Relaxed structures from a DFT study of a free-standing 1.13 nm thick (111) film of PtAl (P213); 16 atomic layers, unlike faces with the top one Pt-terminated and cut 0.87 Å above the next Al layer

They can include metastable forms, forms that only their symmetry keeps from distorting, and reference structures, such as a clean host or a free molecule. Many lattices were held, and may come from another functional.

A film (16 Al and 16 Pt atoms), relaxed in PBEsol:
32
Lattice="6.8977 0 0 3.4488 5.9736 0 0 0 26.1" pbc="T T F"
Al 0 0 7.74
Pt 6.258 2.389 8.491
Pt 8.598 4.225 8.491
Pt 5.837 5.333 8.491
Al 4.531 0.634 9.161
Al 1.732 1.732 9.161
Al 4.083 3.607 9.161
Pt 0 0 10.276
Al 6.898 3.982 10.371
Pt 2.802 0.406 11.199
Pt 5.145 2.224 11.199
Pt 2.4 3.343 11.199
Al 7.559 1.641 12.101
Al 4.539 4.581 12.101
Al 8.595 5.726 12.101
Pt 6.898 3.982 12.964
Al 3.449 1.991 13.167
Pt 1.73 0.248 14.009
Pt 5.818 1.374 14.009
Pt 2.799 4.351 14.009
Al 7.957 2.62 14.921
Al 5.188 3.746 14.921
Al 7.548 5.581 14.921
Pt 3.449 1.991 15.769
Al 0 0 15.881
Pt 6.177 2.443 16.866
Pt 8.591 4.128 16.866
Pt 5.925 5.376 16.866
Al 4.584 0.558 17.687
Al 1.64 1.725 17.687
Al 4.123 3.691 17.687
Pt 0 0 18.254

A film (16 Al and 16 Pt atoms), relaxed in r2SCAN:
32
Lattice="6.8977 0 0 3.4488 5.9736 0 0 0 26.1" pbc="T T F"
Al 0 0 7.749
Pt 6.248 2.381 8.463
Pt 8.609 4.221 8.463
Pt 5.836 5.345 8.463
Al 4.537 0.626 9.157
Al 1.722 1.731 9.157
Al 4.087 3.616 9.157
Pt 0 0 10.291
Al 6.898 3.982 10.348
Pt 2.815 0.399 11.194
Pt 5.145 2.239 11.194
Pt 2.386 3.336 11.194
Al 7.559 1.64 12.104
Al 4.539 4.58 12.104
Al 8.595 5.726 12.104
Pt 6.898 3.982 12.964
Al 3.449 1.991 13.168
Pt 1.728 0.257 14.012
Pt 5.811 1.368 14.012
Pt 2.807 4.349 14.012
Al 7.953 2.624 14.926
Al 5.193 3.747 14.926
Al 7.546 5.576 14.926
Pt 3.449 1.991 15.781
Al 0 0 15.899
Pt 6.172 2.44 16.876
Pt 8.596 4.125 16.876
Pt 5.925 5.381 16.876
Al 4.592 0.551 17.684
Al 1.631 1.721 17.684
Al 4.124 3.701 17.684
Pt 0 0 18.281
